Relaxed crystal structures

Pt3S4 (R-3m), relaxed in optB86b-vdW:
{"group": "R-3m", "cell": {"a": 3.6, "c": 33.288}, "sites": [["Pt", "3a", 0, 0, 0], ["Pt", "6c", 0, 0, 0.1409], ["S", "6c", 0, 0, 0.2968], ["S", "6c", 0, 0, 0.4428]]}

Pd3Se4 (R-3m), relaxed in optB86b-vdW:
{"group": "R-3m", "cell": {"a": 3.77, "c": 33.316}, "sites": [["Pd", "3a", 0, 0, 0], ["Pd", "6c", 0, 0, 0.1436], ["Se", "6c", 0, 0, 0.2944], ["Se", "6c", 0, 0, 0.4422]]}

Pt3Te4 (R-3m), relaxed in optB86b-vdW:
{"group": "R-3m", "cell": {"a": 4.021, "c": 35.716}, "sites": [["Pt", "3a", 0, 0, 0], ["Pt", "6c", 0, 0, 0.1464], ["Te", "6c", 0, 0, 0.2944], ["Te", "6c", 0, 0, 0.4452]]}

Pd3S4 (R-3m), relaxed in optB86b-vdW:
{"group": "R-3m", "cell": {"a": 3.589, "c": 32.542}, "sites": [["Pd", "3a", 0, 0, 0], ["Pd", "6c", 0, 0, 0.1405], ["S", "6c", 0, 0, 0.2957], ["S", "6c", 0, 0, 0.4415]]}

Pd3Te4 (R-3m), relaxed in optB86b-vdW:
{"group": "R-3m", "cell": {"a": 4.043, "c": 34.739}, "sites": [["Pd", "3a", 0, 0, 0], ["Pd", "6c", 0, 0, 0.147], ["Te", "6c", 0, 0, 0.2936], ["Te", "6c", 0, 0, 0.4451]]}
